Relaxed surfaces of MgNi4Zn8 (I4/mmm)

Miller indices refer to the conventional cell with roughly a = 8.5 Å, c = 5.1 Å. A slab's termination, or an adsorbate's site, needn't be the most stable one. Unless it was free, the lattice is the bulk crystal's, which may come from another functional.

A (100) slab (2 Mg, 8 Ni and 16 Zn atoms), relaxed in RPBE with the first 12 atoms held:
26
Lattice="5.1504 0 0 0 8.5431 0 0 0 21.4052" pbc="T T F"
Mg 0 0 9.974
Zn 2.575 1.91 9.974
Zn 0 2.814 9.974
Zn 0 5.729 9.974
Zn 2.575 6.633 9.974
Zn 2.575 4.272 11.432
Zn 2.575 0 11.884
Ni 1.288 2.136 12.109
Ni 3.863 2.136 12.109
Ni 1.288 6.407 12.109
Ni 3.863 6.407 12.109
Zn 0 4.272 12.335
Zn 0 0 7.168
Zn 0 4.272 7.572
Zn 2.575 0 7.765
Zn 2.575 4.272 7.826
Ni 1.247 2.09 7.948
Ni 3.904 2.09 7.948
Ni 1.247 6.453 7.948
Ni 3.904 6.453 7.948
Zn 0 0 12.888
Mg 2.575 4.272 14.145
Zn 2.575 1.37 14.243
Zn 2.575 7.173 14.243
Zn 0 2.443 14.296
Zn 0 6.1 14.296

A (100) slab (2 Mg, 8 Ni and 16 Zn atoms), relaxed in RPBE with the first 13 atoms held:
26
Lattice="5.1504 0 0 0 8.5431 0 0 0 21.4052" pbc="T T F"
Zn 0 0 5.918
Zn 0 4.272 6.322
Zn 2.575 0 6.515
Zn 2.575 4.272 6.576
Ni 1.247 2.09 6.698
Ni 3.904 2.09 6.698
Ni 1.247 6.453 6.698
Ni 3.904 6.453 6.698
Mg 0 0 8.724
Zn 2.575 1.91 8.724
Zn 0 2.814 8.724
Zn 0 5.729 8.724
Zn 2.575 6.633 8.724
Zn 2.575 4.272 10.028
Zn 2.575 0 10.596
Ni 1.286 2.141 10.857
Ni 3.865 2.141 10.857
Ni 1.286 6.402 10.857
Ni 3.865 6.402 10.857
Zn 0 4.272 10.985
Zn 0 0 11.641
Mg 2.575 4.272 12.75
Zn 2.575 1.361 12.969
Zn 0 2.494 13.022
Zn 0 6.049 13.022
Zn 2.575 7.182 12.969

A (100) slab (2 Mg, 8 Ni and 16 Zn atoms), relaxed in RPBE with the first 13 atoms held:
26
Lattice="5.1504 0 0 0 8.5431 0 0 0 21.4052" pbc="T T F"
Zn 2.575 1.37 5.913
Zn 0 2.443 5.859
Zn 0 6.1 5.859
Zn 2.575 7.173 5.913
Mg 2.575 4.272 6.01
Zn 0 0 7.267
Zn 0 4.272 7.82
Ni 1.288 2.136 8.046
Ni 3.863 2.136 8.046
Ni 1.288 6.407 8.046
Ni 3.863 6.407 8.046
Zn 2.575 0 8.271
Zn 2.575 4.272 8.724
Mg 0 0 10.124
Zn 0 2.83 10.145
Zn 0 5.713 10.145
Zn 2.575 1.908 10.173
Zn 2.575 6.636 10.173
Ni 1.243 2.093 12.185
Ni 3.908 2.093 12.185
Ni 1.243 6.45 12.185
Ni 3.908 6.45 12.185
Zn 2.575 4.272 12.297
Zn 2.575 0 12.359
Zn 0 4.272 12.559
Zn 0 0 12.944

A (100) slab with H added as an adsorbate (1 H, 4 Mg, 16 Ni and 32 Zn atoms), relaxed in RPBE with the first 26 atoms held:
53
Lattice="5.1504 8.5431 0 -5.1504 8.5431 0 0 0 21.4052" pbc="T T F"
Zn 0 2.443 5.859
Zn 0 6.1 5.859
Zn -2.575 7.173 5.913
Zn 2.575 7.173 5.913
Zn -2.575 9.913 5.913
Zn 2.575 9.913 5.913
Zn 0 10.986 5.859
Zn 0 14.644 5.859
Mg -2.575 4.272 6.01
Mg 2.575 4.272 6.01
Zn 0 0 7.267
Zn 0 8.543 7.267
Zn 0 4.272 7.82
Zn 0 12.815 7.82
Ni -1.288 2.136 8.046
Ni 1.288 2.136 8.046
Ni -3.863 6.407 8.046
Ni -1.288 6.407 8.046
Ni 1.288 6.407 8.046
Ni 3.863 6.407 8.046
Ni -1.288 10.679 8.046
Ni 1.288 10.679 8.046
Zn -2.575 8.543 8.271
Zn 2.575 8.543 8.271
Zn -2.575 4.272 8.724
Zn 2.575 4.272 8.724
Mg 0 0.04 10.086
Zn 0 2.848 10.138
Zn 0 5.72 10.138
Mg 0 8.543 10.112
Zn 0 11.371 10.133
Zn -2.592 6.627 10.181
Zn 2.592 6.627 10.181
Zn -2.575 10.451 10.167
Zn 2.575 10.451 10.167
Zn 0 14.285 10.152
Ni -1.239 2.084 12.18
Ni 1.239 2.084 12.18
Ni -1.247 6.44 12.188
Ni 1.247 6.44 12.188
Ni -1.239 10.63 12.179
Ni 1.239 10.63 12.179
Zn -2.583 12.792 12.321
Zn 2.583 12.792 12.321
Ni -1.262 14.976 12.26
Ni 1.262 14.976 12.26
Zn -2.566 8.547 12.376
Zn 2.566 8.547 12.376
Zn 0 12.775 12.548
Zn 0 4.263 12.578
Zn 0 0.04 12.943
Zn 0 8.538 12.954
H 0 15.029 13.315

A (100) slab with H added as an adsorbate (1 H, 4 Mg, 16 Ni and 32 Zn atoms), relaxed in RPBE with the first 26 atoms held:
53
Lattice="5.1504 8.5431 0 -5.1504 8.5431 0 0 0 21.4052" pbc="T T F"
Zn 0 0 5.918
Zn 0 8.543 5.918
Zn 0 4.272 6.322
Zn 0 12.815 6.322
Zn -2.575 8.543 6.515
Zn 2.575 8.543 6.515
Zn -2.575 4.272 6.576
Zn 2.575 4.272 6.576
Ni -1.247 2.09 6.698
Ni 1.247 2.09 6.698
Ni -1.247 6.453 6.698
Ni 1.247 6.453 6.698
Ni -1.247 10.633 6.698
Ni 1.247 10.633 6.698
Ni -1.247 14.996 6.698
Ni 1.247 14.996 6.698
Mg 0 0 8.724
Zn 0 2.814 8.724
Zn 0 5.729 8.724
Zn -2.575 6.633 8.724
Zn 2.575 6.633 8.724
Mg 0 8.543 8.724
Zn -2.575 10.453 8.724
Zn 2.575 10.453 8.724
Zn 0 11.357 8.724
Zn 0 14.273 8.724
Zn -2.575 4.281 10.024
Zn -2.575 12.805 10.024
Zn -2.575 8.543 10.599
Zn 2.575 8.543 10.585
Ni -1.292 2.152 10.854
Zn 0 4.272 10.939
Ni -3.858 6.419 10.895
Ni -1.292 6.419 10.895
Ni 1.292 6.391 10.854
Ni -3.858 10.667 10.895
Ni -1.292 10.667 10.895
Ni 1.292 10.695 10.854
Zn 0 12.815 10.939
Ni -1.292 14.934 10.854
Zn 0.018 8.543 11.584
Zn 5.132 8.543 11.584
Mg -2.575 4.277 12.746
Mg -2.575 12.809 12.746
Zn -0.021 2.551 13.01
Zn 0.021 5.992 13.01
Zn -2.575 7.119 13.003
Zn 2.575 7.162 12.963
Zn 2.575 9.924 12.963
Zn -2.575 9.967 13.003
Zn 0.021 11.094 13.01
Zn -0.021 14.536 13.01
H -2.575 8.543 14.01

A (100) slab with H added as an adsorbate (1 H, 4 Mg, 16 Ni and 32 Zn atoms), relaxed in RPBE with the first 26 atoms held:
53
Lattice="5.1504 8.5431 0 -5.1504 8.5431 0 0 0 21.4052" pbc="T T F"
Zn 0 0 5.918
Zn 0 8.543 5.918
Zn 0 4.272 6.322
Zn 0 12.815 6.322
Zn -2.575 8.543 6.515
Zn 2.575 8.543 6.515
Zn -2.575 4.272 6.576
Zn 2.575 4.272 6.576
Ni -1.247 2.09 6.698
Ni 1.247 2.09 6.698
Ni -1.247 6.453 6.698
Ni 1.247 6.453 6.698
Ni -1.247 10.633 6.698
Ni 1.247 10.633 6.698
Ni -1.247 14.996 6.698
Ni 1.247 14.996 6.698
Mg 0 0 8.724
Zn 0 2.814 8.724
Zn 0 5.729 8.724
Zn -2.575 6.633 8.724
Zn 2.575 6.633 8.724
Mg 0 8.543 8.724
Zn -2.575 10.453 8.724
Zn 2.575 10.453 8.724
Zn 0 11.357 8.724
Zn 0 14.273 8.724
Zn -2.535 12.811 9.975
Zn 2.535 12.811 9.975
Zn -2.586 8.54 10.565
Zn 2.586 8.54 10.565
Ni -1.284 2.139 10.845
Ni 1.284 2.139 10.845
Ni -1.288 6.375 10.851
Ni 1.288 6.375 10.851
Ni -1.288 10.683 10.85
Ni 1.288 10.683 10.85
Ni -1.291 14.931 10.92
Ni 1.291 14.931 10.92
Zn 0 4.259 10.956
Zn 0 12.816 11.078
Zn 0 8.513 11.577
Zn 0 17.082 11.605
Mg -2.522 4.275 12.663
Mg 2.522 4.275 12.663
Zn -2.483 7.231 12.932
Zn 2.483 7.231 12.932
Zn 0 2.472 13.017
Zn 0 6.029 13.024
Zn -2.593 9.942 12.974
Zn 2.593 9.942 12.974
Zn 0 10.877 13.004
Zn 0 14.688 13.081
H 0 14.447 14.633

A (100) slab with CO added as an adsorbate (1 C, 4 Mg, 16 Ni, 1 O and 32 Zn atoms), relaxed in RPBE with the first 26 atoms held:
54
Lattice="5.1504 8.5431 0 -5.1504 8.5431 0 0 0 21.4052" pbc="T T F"
Zn 0 2.443 5.859
Zn 0 6.1 5.859
Zn -2.575 7.173 5.913
Zn 2.575 7.173 5.913
Zn -2.575 9.913 5.913
Zn 2.575 9.913 5.913
Zn 0 10.986 5.859
Zn 0 14.644 5.859
Mg -2.575 4.272 6.01
Mg 2.575 4.272 6.01
Zn 0 0 7.267
Zn 0 8.543 7.267
Zn 0 4.272 7.82
Zn 0 12.815 7.82
Ni -1.288 2.136 8.046
Ni 1.288 2.136 8.046
Ni -3.863 6.407 8.046
Ni -1.288 6.407 8.046
Ni 1.288 6.407 8.046
Ni 3.863 6.407 8.046
Ni -1.288 10.679 8.046
Ni 1.288 10.679 8.046
Zn -2.575 8.543 8.271
Zn 2.575 8.543 8.271
Zn -2.575 4.272 8.724
Zn 2.575 4.272 8.724
Mg 0.022 0.049 10.097
Zn -0.001 2.857 10.127
Mg -0.022 8.592 10.097
Zn 0.002 11.4 10.127
Zn 0.036 5.758 10.162
Zn -2.575 6.608 10.19
Zn 2.575 6.616 10.202
Zn -2.575 10.422 10.151
Zn 2.575 10.471 10.151
Zn -0.036 14.301 10.162
Zn -2.575 12.652 12.028
Ni 1.213 2.019 12.142
Ni -1.213 10.562 12.143
Ni -1.234 2.093 12.161
Ni -1.2 6.416 12.206
Zn 2.575 8.594 12.199
Ni 1.234 10.636 12.161
Ni 1.2 14.959 12.206
Zn 2.575 12.807 12.334
Ni 1.318 6.386 12.403
Ni 3.833 6.386 12.402
Zn -2.575 8.493 12.396
Zn 0.007 4.228 12.621
Zn -0.006 12.771 12.621
Zn 0.01 8.514 12.967
Zn -0.01 17.057 12.967
C 2.575 6.311 13.827
O 2.576 6.242 15.007

A (100) slab with CO added as an adsorbate (1 C, 4 Mg, 16 Ni, 1 O and 32 Zn atoms), relaxed in RPBE with the first 26 atoms held:
54
Lattice="5.1504 8.5431 0 -5.1504 8.5431 0 0 0 21.4052" pbc="T T F"
Zn 0 2.443 5.859
Zn 0 6.1 5.859
Zn -2.575 7.173 5.913
Zn 2.575 7.173 5.913
Zn -2.575 9.913 5.913
Zn 2.575 9.913 5.913
Zn 0 10.986 5.859
Zn 0 14.644 5.859
Mg -2.575 4.272 6.01
Mg 2.575 4.272 6.01
Zn 0 0 7.267
Zn 0 8.543 7.267
Zn 0 4.272 7.82
Zn 0 12.815 7.82
Ni -1.288 2.136 8.046
Ni 1.288 2.136 8.046
Ni -3.863 6.407 8.046
Ni -1.288 6.407 8.046
Ni 1.288 6.407 8.046
Ni 3.863 6.407 8.046
Ni -1.288 10.679 8.046
Ni 1.288 10.679 8.046
Zn -2.575 8.543 8.271
Zn 2.575 8.543 8.271
Zn -2.575 4.272 8.724
Zn 2.575 4.272 8.724
Zn 0.001 5.712 10.118
Mg 0.011 8.534 10.108
Zn 0.007 11.353 10.136
Zn -0.007 14.236 10.128
Mg 0.018 17.034 10.063
Zn -0.039 2.769 10.191
Zn -2.574 6.642 10.155
Zn 2.575 6.635 10.152
Zn -2.588 10.464 10.168
Zn 2.613 10.48 10.223
Ni 1.269 2.129 12.205
Zn -2.6 4.342 12.176
Ni -1.236 6.484 12.155
Ni 1.232 6.476 12.156
Ni -1.254 10.665 12.186
Ni 1.205 10.665 12.207
Ni -1.243 15.013 12.159
Ni 1.228 15.024 12.153
Zn 2.573 4.31 12.307
Zn 2.557 8.546 12.277
Zn -2.578 8.56 12.375
Ni -1.301 2.158 12.48
Zn 0.006 4.32 12.531
Zn -0.013 12.848 12.591
Zn -5.146 8.547 12.901
Zn -0.012 8.56 12.954
C 3.608 10.772 14.233
O 3.448 10.831 15.383

A (100) slab (3 Mg, 12 Ni and 24 Zn atoms), relaxed in r2SCAN with the first 13 atoms held:
39
Lattice="5.0191 0 0 0 8.3239 0 0 0 25.3998" pbc="T T F"
Zn 2.51 4.162 11.322
Zn 2.51 0 11.778
Ni 1.255 2.081 11.997
Ni 3.764 2.081 11.997
Ni 1.255 6.243 11.997
Ni 3.764 6.243 11.997
Zn 0 4.162 12.216
Zn 0 0 12.672
Zn 2.51 1.406 14.078
Zn 0 2.3 14.078
Mg 2.51 4.162 14.078
Zn 0 6.024 14.078
Zn 2.51 6.918 14.078
Zn 0 0 7.215
Zn 0 4.162 7.628
Zn 2.51 0 7.777
Zn 2.51 4.162 7.779
Ni 1.214 2.043 7.951
Ni 3.805 2.043 7.951
Ni 1.214 6.281 7.951
Ni 3.805 6.281 7.951
Mg 0 0 9.927
Zn 2.51 1.863 9.914
Zn 2.51 6.461 9.914
Zn 0 2.761 9.952
Zn 0 5.563 9.952
Zn 0 0 15.387
Zn 0 4.162 15.865
Ni 1.262 2.083 16.162
Ni 3.757 2.083 16.162
Ni 1.262 6.241 16.162
Ni 3.757 6.241 16.162
Zn 2.51 0 16.328
Zn 2.51 4.162 16.983
Mg 0 0 18.06
Zn 0 2.841 18.183
Zn 0 5.483 18.183
Zn 2.51 1.759 18.258
Zn 2.51 6.564 18.258

A (101) slab (3 Mg, 12 Ni and 24 Zn atoms), relaxed in r2SCAN with the first 13 atoms held:
39
Lattice="6.3986 0 0 0.9842 6.3224 0 0 0 26.027" pbc="T T F"
Mg 0 0 11.458
Ni 3.199 0 11.458
Zn 4.606 2.093 11.458
Ni 0.492 3.161 11.458
Zn 2.777 4.229 11.458
Zn 5.187 4.442 12.646
Zn 1.793 1.535 12.881
Zn 4.203 0.572 13.607
Ni 5.906 2.318 13.607
Zn 1.211 4.065 13.607
Ni 3.199 5.48 13.607
Zn 3.622 3.102 14.333
Zn 0.227 0.194 14.569
Ni 5.237 1.695 7.222
Zn 6.487 3.768 7.171
Ni 2.48 4.914 7.222
Zn 4.721 5.83 7.171
Mg 1.72 1.473 7.252
Zn 7.083 6.065 8.236
Zn 3.727 3.192 8.342
Ni 4.166 0.847 9.282
Zn 6.158 2.238 9.344
Ni 1.478 3.986 9.282
Zn 3.158 5.741 9.344
Zn 5.587 4.784 10.045
Zn 2.229 1.909 10.275
Zn 2.626 0.434 15.695
Zn 0.833 2.528 15.695
Mg 5.428 4.648 15.707
Ni 4.932 1.49 15.78
Ni 2.231 4.644 15.78
Zn 3.313 2.837 17.032
Zn 7.217 6.18 17.231
Ni 3.9 0.536 17.762
Ni 1.13 3.771 17.762
Zn 5.691 2.262 18.03
Zn 3.111 5.275 18.03
Zn 1.75 1.499 18.481
Zn 5.563 4.764 18.681

A (111) slab (6 Mg, 24 Ni and 48 Zn atoms), relaxed in r2SCAN with the first 29 atoms held:
78
Lattice="9.72 0 0 -2.5917 9.3681 0 0 0 25.1321" pbc="T T F"
Zn 2.268 3.221 10.334
Zn 4.628 6.323 10.334
Mg 7.128 1.972 10.979
Zn 2.268 0.723 11.624
Zn 7.037 6.989 11.624
Zn 0.973 5.002 11.833
Zn 2.567 7.097 11.833
Ni 4.698 0.123 11.934
Ni 9.558 0.123 11.934
Ni 3.403 4.807 11.934
Ni 8.263 4.807 11.934
Zn 4.238 2.517 12.034
Zn 5.833 4.613 12.034
Zn -0.232 2.625 12.244
Zn 4.537 8.891 12.244
Mg -0.323 7.642 12.889
Zn 2.177 3.291 13.534
Zn 4.537 6.393 13.534
Zn 5.833 1.303 13.743
Zn 7.427 3.399 13.743
Ni 3.403 1.109 13.843
Ni 8.263 1.109 13.843
Ni 2.107 5.793 13.843
Ni 6.967 5.793 13.843
Zn 0.973 0.915 13.944
Zn 6.506 8.187 13.944
Zn -0.323 5.193 14.153
Zn 2.037 8.295 14.153
Mg 4.537 3.944 14.798
Mg 9.6 0.091 7.471
Zn -0.187 5.012 7.862
Zn 2.248 8.212 7.862
Zn 3.557 2.948 7.994
Zn 5.236 5.153 7.994
Zn 6.855 0.567 8.113
Zn 8.41 2.61 8.113
Zn 2.449 0.599 8.229
Ni 1.153 2.754 8.182
Zn 7.204 6.848 8.229
Ni -0.051 7.435 8.168
Ni 4.781 7.523 8.182
Ni 6.035 2.804 8.376
Mg 2.291 5.653 8.953
Zn 4.735 1.276 9.722
Zn 7.161 4.465 9.722
Zn 0.337 1.416 9.964
Ni -0.171 3.786 10.006
Ni 4.667 3.845 9.999
Ni -1.454 8.503 9.951
Ni 3.434 8.523 10.006
Zn 5.854 8.666 9.964
Zn -0.619 6.218 10.151
Zn 0.971 8.307 10.151
Zn -0.327 2.679 15.371
Zn 4.46 8.969 15.371
Zn -1.618 6.963 15.627
Zn -0.014 9.071 15.627
Ni 2.13 2.131 15.765
Ni 6.984 2.082 15.794
Ni 5.642 6.747 15.765
Ni 0.796 6.791 15.808
Zn 1.613 4.516 15.872
Zn 3.206 6.609 15.872
Zn 4.511 1.462 16.023
Zn 6.922 4.631 16.023
Mg 9.291 0.327 16.875
Ni 5.593 3.14 17.387
Ni 0.737 3 17.527
Ni 4.433 7.858 17.527
Zn 3.236 3.303 17.642
Zn -0.233 5.334 17.591
Zn 4.808 5.369 17.642
Ni -0.607 7.858 17.586
Zn 1.925 8.171 17.591
Zn 6.342 0.759 17.771
Zn 8.088 3.053 17.771
Zn 2.087 0.887 17.907
Zn 6.83 7.12 17.907

A (310) slab (4 Mg, 16 Ni and 32 Zn atoms), relaxed in r2SCAN with the first 21 atoms held:
52
Lattice="5.0191 0 0 2.5095 13.1613 0 0 0 24.8548" pbc="T T F"
Zn 2.51 2.65 10.687
Zn 2.51 9.94 10.693
Zn 5.019 3.498 10.97
Zn 5.019 9.658 11.541
Zn 5.019 0.871 11.577
Mg 2.51 5.265 11.559
Ni 3.764 11.845 11.559
Ni 6.274 11.845 11.559
Zn 5.019 7.031 12.148
Zn 2.51 0.589 12.425
Zn 2.51 7.879 12.43
Ni 1.255 2.632 12.875
Ni 3.764 2.632 12.875
Zn 5.019 4.676 13.325
Zn 2.51 10.547 13.32
Zn 5.019 11.395 13.602
Mg 0 0 14.191
Zn 2.51 4.393 14.173
Ni 1.255 6.581 14.191
Ni 3.764 6.581 14.191
Zn 5.019 8.768 14.209
Zn 2.511 11.134 7.303
Ni 3.804 13.131 7.782
Ni 6.235 13.13 7.782
Zn 2.509 2.071 8.037
Zn 5.019 2.045 8.176
Zn 5.019 8.093 8.207
Zn 2.512 8.815 8.268
Mg 5.019 10.756 8.831
Zn 2.51 6.12 8.891
Ni 1.304 3.948 9.037
Ni 3.715 3.949 9.037
Zn 2.51 12.366 9.583
Zn 5.02 5.849 9.654
Zn 2.51 0.065 9.883
Ni 3.742 7.859 10.232
Ni 6.296 7.86 10.231
Zn 2.509 1.683 14.713
Zn 5.018 2.698 15.07
Zn 2.51 8.456 15.078
Ni 3.748 10.564 15.498
Ni 6.29 10.565 15.498
Zn 5.021 5.092 15.988
Zn 5.019 12.541 16.178
Zn 2.509 5.992 16.283
Ni 1.188 1.3 16.621
Ni 3.83 1.3 16.62
Mg 5.02 7.686 16.661
Zn 2.509 3.404 16.759
Zn 2.51 12.302 16.832
Zn 2.509 9.583 17.403
Zn 5.019 10.218 17.536
